Relaxed crystal structures

Cs2Cr2O7 (C2/m), relaxed in r2SCAN:
{"group": "C2/m", "cell": {"a": 8.177, "b": 10.684, "c": 5.025, "beta": 98}, "sites": [["Cs", "4g", 0, 0.2667, 0], ["Cr", "4i", 0.2175, 0, 0.5366], ["O", "2c", 0, 0, 0.5], ["O", "4i", 0.2853, 0, 0.8531], ["O", "8j", 0.2808, 0.1239, 0.4014]]}

Cs2Cr2O7 (Cm), relaxed in r2SCAN:
{"group": "Cm", "cell": {"a": 8.094, "b": 10.99, "c": 4.881, "beta": 96.95}, "sites": [["Cs", "4b", 0, 0.2658, 0], ["Cr", "2a", 0.2139, 0, 0.5597], ["Cr", "2a", 0.7964, 0, 0.4792], ["O", "2a", 0.0055, 0, 0.6375], ["O", "2a", 0.329, 0, 0.8517], ["O", "2a", 0.7958, 0, 0.1499], ["O", "4b", 0.25, 0.1208, 0.391], ["O", "4b", 0.7053, 0.1211, 0.5699]]}

Na2Cr2O7 (C2/m), relaxed in r2SCAN:
{"group": "C2/m", "cell": {"a": 7.346, "b": 9.197, "c": 4.871, "beta": 102.31}, "sites": [["Na", "4g", 0, 0.3064, 0], ["Cr", "4i", 0.2175, 0, 0.4123], ["O", "2c", 0, 0, 0.5], ["O", "4i", 0.3729, 0, 0.7005], ["O", "8j", 0.2363, 0.1436, 0.231]]}

K2Cr2O7 (C2/m), relaxed in r2SCAN:
{"group": "C2/m", "cell": {"a": 7.874, "b": 10.306, "c": 5.07, "beta": 100.06}, "sites": [["K", "4g", 0, 0.3014, 0], ["Cr", "4i", 0.2081, 0, 0.4223], ["O", "2c", 0, 0, 0.5], ["O", "4i", 0.3463, 0, 0.696], ["O", "8j", 0.2324, 0.1282, 0.2512]]}

Na2Cr2O7 (C2/m), no spin, relaxed in r2SCAN:
{"group": "C2/m", "cell": {"a": 7.346, "b": 9.196, "c": 4.871, "beta": 102.3}, "sites": [["Na", "4g", 0, 0.3065, 0], ["Cr", "4i", 0.2175, 0, 0.4123], ["O", "2c", 0, 0, 0.5], ["O", "4i", 0.3729, 0, 0.7005], ["O", "8j", 0.2363, 0.1436, 0.231]]}

Li2Cr2O7 (C2/m), relaxed in r2SCAN:
{"group": "C2/m", "cell": {"a": 7.261, "b": 8.336, "c": 4.874, "beta": 110.08}, "sites": [["Li", "4g", 0, 0.3186, 0], ["Cr", "4i", 0.2101, 0, 0.4079], ["O", "2c", 0, 0, 0.5], ["O", "4i", 0.3965, 0, 0.7107], ["O", "8j", 0.2101, 0.1575, 0.2181]]}

K2Cr2O7 (Cm), relaxed in r2SCAN:
{"group": "Cm", "cell": {"a": 8.126, "b": 9.51, "c": 4.965, "beta": 88.05}, "sites": [["K", "4b", 0, 0.2616, 0], ["Cr", "2a", 0.2346, 0, 0.4791], ["Cr", "2a", 0.8437, 0, 0.582], ["O", "2a", 0.0513, 0, 0.6862], ["O", "2a", 0.3868, 0, 0.6769], ["O", "2a", 0.8442, 0, 0.2586], ["O", "4b", 0.2395, 0.1376, 0.2906], ["O", "4b", 0.758, 0.1398, 0.7026]]}

Na2Cr2O7 (C2/m), relaxed in B3LYP:
{"group": "C2/m", "cell": {"a": 7.467, "b": 9.368, "c": 4.958, "beta": 103.03}, "sites": [["Na", "4g", 0, 0.31, 0], ["Cr", "4i", 0.2129, 0, 0.4105], ["O", "2c", 0, 0, 0.5], ["O", "4i", 0.3687, 0, 0.6932], ["O", "8j", 0.2294, 0.1404, 0.2318]]}
